Relaxed surfaces of TiO2 (C2/m)

Miller indices refer to the conventional cell with roughly a = 15.0 Å, b = 3.8 Å, c = 10.9 Å, beta = 136.5°. A slab's termination, or an adsorbate's site, needn't be the most stable one. Unless it was free, the lattice is the bulk crystal's, which may come from another functional.

A (11-1) slab (36 O and 18 Ti atoms), relaxed in r2SCAN+U:
54
Lattice="7.6047 0 0 -0.7737 7.8919 0 0 0 24.3724" pbc="T T F"
O 0.175 5.496 6.053
O 3.761 0.168 6.305
O 6.63 2.857 6.507
O 2.847 5.185 6.713
Ti 1.316 4.3 6.837
O 5.707 7.652 6.858
O 1.594 2.374 6.965
Ti 3.938 6.682 7.108
Ti -0.119 1.397 7.226
O 5.368 5.254 7.541
Ti -0.602 6.326 7.493
O 1.273 0.001 7.6
Ti 2.942 1.017 7.691
O 4.126 2.499 7.886
Ti 5.608 3.419 7.997
O 0.483 4.778 8.405
O 3.289 7.322 8.627
O 6.837 1.959 8.79
O 6.739 6.559 9.551
O 2.651 1.101 9.747
O 5.771 3.87 9.973
Ti 0.295 5.141 10.341
O 1.713 6.11 10.636
Ti 2.963 7.53 10.605
O 5.447 0.695 10.661
Ti 6.604 2.238 10.785
O 0.66 3.324 10.815
O 4.316 6.165 11.06
Ti 5.977 7.251 11.09
O 0.303 0.902 11.215
O 3.263 3.381 11.233
Ti 2.013 1.959 11.268
Ti 4.68 4.348 11.532
O 6.81 5.619 11.9
O 3.101 0.497 12.125
O 5.84 2.931 12.323
O 5.747 7.529 13.085
O 1.69 2.167 13.247
O 4.486 4.709 13.467
Ti 6.979 6.074 13.877
O 0.859 6.988 13.984
Ti 2.812 0.584 14.182
O 4.479 1.597 14.276
O -0.393 4.237 14.331
Ti 5.577 3.167 14.38
Ti 5.874 0.199 14.65
Ti 1.037 2.804 14.766
O 3.388 7.114 14.908
O 6.875 1.84 15.014
Ti 3.653 5.188 15.034
O 2.122 4.304 15.164
O 5.967 6.642 15.37
O 1.989 1.428 15.568
O 4.799 3.999 15.82

A (11-1) slab with H2O added as an adsorbate (2 H, 37 O and 18 Ti atoms), relaxed in r2SCAN+U with the first 18 atoms held:
57
Lattice="7.6047 0 0 -0.7737 7.8919 0 0 0 24.3724" pbc="T T F"
O 0.175 5.496 6.053
O 3.761 0.168 6.305
O 6.63 2.857 6.507
O 2.847 5.185 6.713
Ti 1.316 4.3 6.837
O 5.707 7.652 6.858
O 1.594 2.374 6.965
Ti 3.938 6.682 7.108
Ti -0.119 1.397 7.226
O 5.368 5.254 7.541
Ti -0.602 6.326 7.493
O 1.273 0.001 7.6
Ti 2.942 1.017 7.691
O 4.126 2.499 7.886
Ti 5.608 3.419 7.997
O 0.483 4.778 8.405
O 3.289 7.322 8.627
O 6.837 1.959 8.79
O 6.742 6.565 9.593
O 2.665 1.104 9.758
O 5.793 3.881 9.956
Ti 0.262 5.185 10.325
O 1.718 6.115 10.623
Ti 2.973 7.504 10.58
O 5.451 0.69 10.687
Ti 6.636 2.215 10.754
O 0.684 3.32 10.776
O 4.314 6.157 11.076
O 0.318 0.908 11.234
O 3.295 3.378 11.221
Ti 5.961 7.275 11.245
Ti 2.006 2.008 11.257
Ti 4.717 4.347 11.511
O 6.814 5.585 11.921
O 3.087 0.436 12.141
O 5.877 2.914 12.283
O 1.758 2.206 13.232
O 5.771 7.496 13.153
O 4.582 4.665 13.451
Ti 6.886 6.094 13.864
Ti 2.898 0.441 14.045
O 0.726 7.105 14.107
O 4.549 1.522 14.229
Ti 5.694 3.04 14.289
O -0.29 4.225 14.26
Ti 1.094 2.951 14.688
O 3.318 7.044 14.781
O 7.013 1.822 14.93
Ti 5.787 0.199 15.031
Ti 3.897 5.139 15.055
O 2.277 4.282 15.198
O 5.713 6.329 15.337
O 2.162 1.482 15.639
O 4.907 3.794 15.782
H 2.888 1.787 16.2
O 5.46 0.58 16.788
H 5.735 1.391 17.226

A (11-1) slab with H2O added as an adsorbate (2 H, 37 O and 18 Ti atoms), relaxed in r2SCAN+U with the first 18 atoms held:
57
Lattice="7.6047 0 0 -0.7737 7.8919 0 0 0 24.3724" pbc="T T F"
O 0.175 5.496 6.053
O 3.761 0.168 6.305
O 6.63 2.857 6.507
O 2.847 5.185 6.713
Ti 1.316 4.3 6.837
O 5.707 7.652 6.858
O 1.594 2.374 6.965
Ti 3.938 6.682 7.108
Ti -0.119 1.397 7.226
O 5.368 5.254 7.541
Ti -0.602 6.326 7.493
O 1.273 0.001 7.6
Ti 2.942 1.017 7.691
O 4.126 2.499 7.886
Ti 5.608 3.419 7.997
O 0.483 4.778 8.405
O 3.289 7.322 8.627
O 6.837 1.959 8.79
O 6.738 6.554 9.55
O 2.664 1.114 9.748
O 5.773 3.87 9.983
Ti 0.29 5.132 10.339
O 1.711 6.102 10.625
Ti 2.964 7.515 10.604
O 5.449 0.692 10.666
Ti 6.607 2.235 10.777
O 0.675 3.318 10.799
O 4.315 6.163 11.073
Ti 5.983 7.253 11.087
O 0.307 0.897 11.209
Ti 2.024 1.969 11.267
O 3.284 3.38 11.306
Ti 4.705 4.36 11.586
O 6.808 5.601 11.904
O 3.081 0.472 12.122
O 5.87 2.924 12.323
O 5.752 7.505 13.077
O 1.676 2.159 13.24
O 4.589 4.738 13.534
Ti 6.939 6.026 13.891
O 0.794 6.973 14.001
Ti 2.808 0.529 14.154
O 4.481 1.575 14.231
Ti 5.594 3.135 14.368
O -0.363 4.222 14.373
Ti 5.841 0.198 14.599
Ti 1.054 2.768 14.77
O 3.361 7.092 14.793
O 6.892 1.798 14.995
O 2.167 4.275 15.197
Ti 3.681 5.168 15.156
O 5.902 6.629 15.407
O 2.012 1.398 15.561
O 4.821 3.843 15.835
H 4.917 6.264 16.95
O 4.034 5.905 17.191
H 4.237 5.099 17.683

A (11-1) slab with H2O added as an adsorbate (2 H, 37 O and 18 Ti atoms), relaxed in r2SCAN+U with the first 18 atoms held:
57
Lattice="7.6047 0 0 -0.7737 7.8919 0 0 0 24.3724" pbc="T T F"
O 0.175 5.496 6.053
O 3.761 0.168 6.305
O 6.63 2.857 6.507
O 2.847 5.185 6.713
Ti 1.316 4.3 6.837
O 5.707 7.652 6.858
O 1.594 2.374 6.965
Ti 3.938 6.682 7.108
Ti -0.119 1.397 7.226
O 5.368 5.254 7.541
Ti -0.602 6.326 7.493
O 1.273 0.001 7.6
Ti 2.942 1.017 7.691
O 4.126 2.499 7.886
Ti 5.608 3.419 7.997
O 0.483 4.778 8.405
O 3.289 7.322 8.627
O 6.837 1.959 8.79
O 6.735 6.563 9.58
O 2.66 1.106 9.747
O 5.788 3.877 9.964
Ti 0.284 5.146 10.336
O 1.718 6.095 10.62
Ti 2.964 7.514 10.603
O 5.453 0.689 10.681
Ti 6.63 2.219 10.765
O 0.683 3.315 10.788
O 4.316 6.159 11.078
O 0.31 0.898 11.236
Ti 5.977 7.256 11.156
Ti 2.028 1.973 11.265
O 3.297 3.37 11.255
Ti 4.715 4.35 11.524
O 6.812 5.601 11.916
O 3.066 0.449 12.119
O 5.887 2.931 12.296
O 1.727 2.179 13.238
O 5.732 7.506 13.15
O 4.605 4.703 13.473
Ti 6.912 6.027 13.889
Ti 2.818 0.514 14.147
O 0.741 7.021 14.057
O 4.541 1.525 14.158
Ti 5.677 3.072 14.309
O -0.314 4.205 14.328
Ti 5.827 0.18 14.769
Ti 1.139 2.83 14.766
O 3.321 7.072 14.878
O 6.952 1.793 14.988
Ti 3.84 5.158 15.064
O 2.268 4.294 15.162
O 5.755 6.423 15.371
O 2.112 1.438 15.567
O 4.882 3.806 15.803
O 5.125 0.868 16.838
H 4.168 0.732 16.876
H 5.221 1.833 16.875

A (11-1) slab with NH3 added as an adsorbate (3 H, 1 N, 36 O and 18 Ti atoms), relaxed in r2SCAN+U with the first 18 atoms held:
58
Lattice="7.6047 0 0 -0.7737 7.8919 0 0 0 24.3724" pbc="T T F"
O 0.175 5.496 6.053
O 3.761 0.168 6.305
O 6.63 2.857 6.507
O 2.847 5.185 6.713
Ti 1.316 4.3 6.837
O 5.707 7.652 6.858
O 1.594 2.374 6.965
Ti 3.938 6.682 7.108
Ti -0.119 1.397 7.226
O 5.368 5.254 7.541
Ti -0.602 6.326 7.493
O 1.273 0.001 7.6
Ti 2.942 1.017 7.691
O 4.126 2.499 7.886
Ti 5.608 3.419 7.997
O 0.483 4.778 8.405
O 3.289 7.322 8.627
O 6.837 1.959 8.79
O 6.736 6.564 9.576
O 2.657 1.103 9.747
O 5.789 3.878 9.962
Ti 0.282 5.149 10.336
O 1.714 6.102 10.626
Ti 2.96 7.519 10.607
O 5.45 0.692 10.677
Ti 6.626 2.221 10.767
O 0.676 3.318 10.794
O 4.313 6.162 11.068
Ti 5.973 7.258 11.15
O 0.309 0.902 11.234
O 3.288 3.377 11.228
Ti 2.024 1.974 11.263
Ti 4.705 4.351 11.511
O 6.808 5.602 11.912
O 3.073 0.46 12.128
O 5.868 2.928 12.298
O 5.729 7.509 13.136
O 1.74 2.201 13.231
O 4.576 4.705 13.456
Ti 6.905 6.052 13.88
O 0.741 7.038 14.057
Ti 2.802 0.538 14.165
O 4.519 1.546 14.208
Ti 5.66 3.101 14.311
O -0.333 4.225 14.324
Ti 1.116 2.85 14.747
Ti 5.81 0.199 14.76
O 3.308 7.082 14.869
O 6.945 1.816 14.95
Ti 3.807 5.173 15.037
O 2.235 4.317 15.166
O 5.761 6.441 15.368
O 2.055 1.456 15.57
O 4.856 3.845 15.798
N 5.314 0.776 16.911
H 4.993 1.743 16.903
H 4.566 0.21 17.294
H 6.117 0.713 17.526

A (11-1) slab with NH3 added as an adsorbate (3 H, 1 N, 36 O and 18 Ti atoms), relaxed in r2SCAN+U with the first 18 atoms held:
58
Lattice="7.6047 0 0 -0.7737 7.8919 0 0 0 24.3724" pbc="T T F"
O 0.175 5.496 6.053
O 3.761 0.168 6.305
O 6.63 2.857 6.507
O 2.847 5.185 6.713
Ti 1.316 4.3 6.837
O 5.707 7.652 6.858
O 1.594 2.374 6.965
Ti 3.938 6.682 7.108
Ti -0.119 1.397 7.226
O 5.368 5.254 7.541
Ti -0.602 6.326 7.493
O 1.273 0.001 7.6
Ti 2.942 1.017 7.691
O 4.126 2.499 7.886
Ti 5.608 3.419 7.997
O 0.483 4.778 8.405
O 3.289 7.322 8.627
O 6.837 1.959 8.79
O 6.743 6.558 9.546
O 2.656 1.111 9.778
O 5.767 3.867 9.968
Ti 0.308 5.139 10.336
O 1.722 6.101 10.626
Ti 2.945 7.552 10.608
O 5.441 0.697 10.661
Ti 6.618 2.229 10.776
O 0.667 3.322 10.823
O 4.318 6.157 11.042
Ti 5.965 7.248 11.077
O 0.3 0.898 11.225
Ti 2.005 1.962 11.343
O 3.267 3.376 11.298
Ti 4.692 4.354 11.517
O 6.823 5.622 11.893
O 3.071 0.458 12.149
O 5.859 2.926 12.311
O 5.703 7.513 13.066
O 1.686 2.155 13.31
O 4.626 4.758 13.462
Ti 6.91 6.027 13.853
O 0.714 7.034 14.064
Ti 2.737 0.592 14.204
O 4.463 1.59 14.222
Ti 5.635 3.089 14.332
O -0.326 4.222 14.319
Ti 5.803 0.201 14.605
Ti 1.124 2.928 14.897
O 3.321 7.13 14.897
O 6.853 1.772 14.987
Ti 3.876 5.25 15.042
O 2.306 4.348 15.124
O 5.753 6.501 15.338
O 2.041 1.457 15.635
O 4.919 3.925 15.819
N 0.361 3.348 17
H 6.99 3.64 16.971
H 0.429 2.499 17.549
H 0.897 4.074 17.459

A (11-1) slab with NH3 added as an adsorbate (3 H, 1 N, 36 O and 18 Ti atoms), relaxed in r2SCAN+U with the first 18 atoms held:
58
Lattice="7.6047 0 0 -0.7737 7.8919 0 0 0 24.3724" pbc="T T F"
O 0.175 5.496 6.053
O 3.761 0.168 6.305
O 6.63 2.857 6.507
O 2.847 5.185 6.713
Ti 1.316 4.3 6.837
O 5.707 7.652 6.858
O 1.594 2.374 6.965
Ti 3.938 6.682 7.108
Ti -0.119 1.397 7.226
O 5.368 5.254 7.541
Ti -0.602 6.326 7.493
O 1.273 0.001 7.6
Ti 2.942 1.017 7.691
O 4.126 2.499 7.886
Ti 5.608 3.419 7.997
O 0.483 4.778 8.405
O 3.289 7.322 8.627
O 6.837 1.959 8.79
O 6.739 6.562 9.602
O 2.656 1.104 9.747
O 5.793 3.878 9.953
Ti 0.265 5.182 10.329
O 1.708 6.122 10.64
Ti 2.948 7.532 10.61
O 5.454 0.691 10.69
Ti 6.649 2.202 10.729
O 0.672 3.318 10.782
O 4.304 6.162 11.074
O 0.315 0.908 11.243
O 3.289 3.393 11.184
Ti 5.954 7.267 11.249
Ti 2.021 2.001 11.258
Ti 4.701 4.367 11.483
O 6.804 5.567 11.93
O 3.075 0.48 12.137
O 5.86 2.902 12.28
O 1.775 2.248 13.219
O 5.742 7.472 13.154
O 4.561 4.658 13.437
Ti 6.871 6.059 13.872
O 0.684 7.087 14.106
Ti 2.763 0.56 14.156
Ti 5.714 3.01 14.176
O 4.516 1.56 14.316
O -0.355 4.231 14.354
Ti 1.131 2.899 14.736
O 6.984 1.813 14.804
O 3.263 7.072 14.782
Ti 5.788 0.199 14.992
Ti 3.811 5.271 14.967
O 2.284 4.336 15.187
O 5.619 6.282 15.333
O 2.046 1.514 15.56
O 4.829 3.768 15.876
H 4.201 3.096 16.182
N 5.783 0.52 16.875
H 5.968 1.42 17.297
H 5.184 7.677 17.546

A (11-1) slab with NH3 added as an adsorbate (3 H, 1 N, 36 O and 18 Ti atoms), relaxed in r2SCAN+U with the first 18 atoms held:
58
Lattice="7.6047 0 0 -0.7737 7.8919 0 0 0 24.3724" pbc="T T F"
O 0.175 5.496 6.053
O 3.761 0.168 6.305
O 6.63 2.857 6.507
O 2.847 5.185 6.713
Ti 1.316 4.3 6.837
O 5.707 7.652 6.858
O 1.594 2.374 6.965
Ti 3.938 6.682 7.108
Ti -0.119 1.397 7.226
O 5.368 5.254 7.541
Ti -0.602 6.326 7.493
O 1.273 0.001 7.6
Ti 2.942 1.017 7.691
O 4.126 2.499 7.886
Ti 5.608 3.419 7.997
O 0.483 4.778 8.405
O 3.289 7.322 8.627
O 6.837 1.959 8.79
O 6.736 6.553 9.547
O 2.665 1.116 9.748
O 5.773 3.87 9.985
Ti 0.286 5.132 10.338
O 1.707 6.105 10.625
Ti 2.962 7.512 10.603
O 5.446 0.693 10.661
Ti 6.606 2.234 10.781
O 0.676 3.32 10.799
O 4.312 6.161 11.07
Ti 5.98 7.256 11.082
O 0.307 0.896 11.202
Ti 2.026 1.973 11.262
O 3.287 3.379 11.317
Ti 4.711 4.361 11.591
O 6.804 5.603 11.9
O 3.08 0.472 12.124
O 5.873 2.919 12.328
O 5.739 7.516 13.066
O 1.663 2.149 13.238
O 4.616 4.75 13.532
Ti 6.913 6.026 13.889
O 0.769 6.984 14.013
Ti 2.79 0.535 14.143
O 4.466 1.592 14.247
Ti 5.584 3.144 14.38
O -0.366 4.223 14.379
Ti 5.829 0.2 14.593
Ti 1.044 2.771 14.764
O 3.338 7.108 14.794
O 6.88 1.799 15.005
O 2.169 4.27 15.175
Ti 3.68 5.178 15.163
O 5.865 6.619 15.387
O 2.002 1.404 15.568
O 4.825 3.879 15.853
N 3.656 5.861 17.275
H 4.601 6.205 17.415
H 2.996 6.601 17.482
H 3.505 5.079 17.9
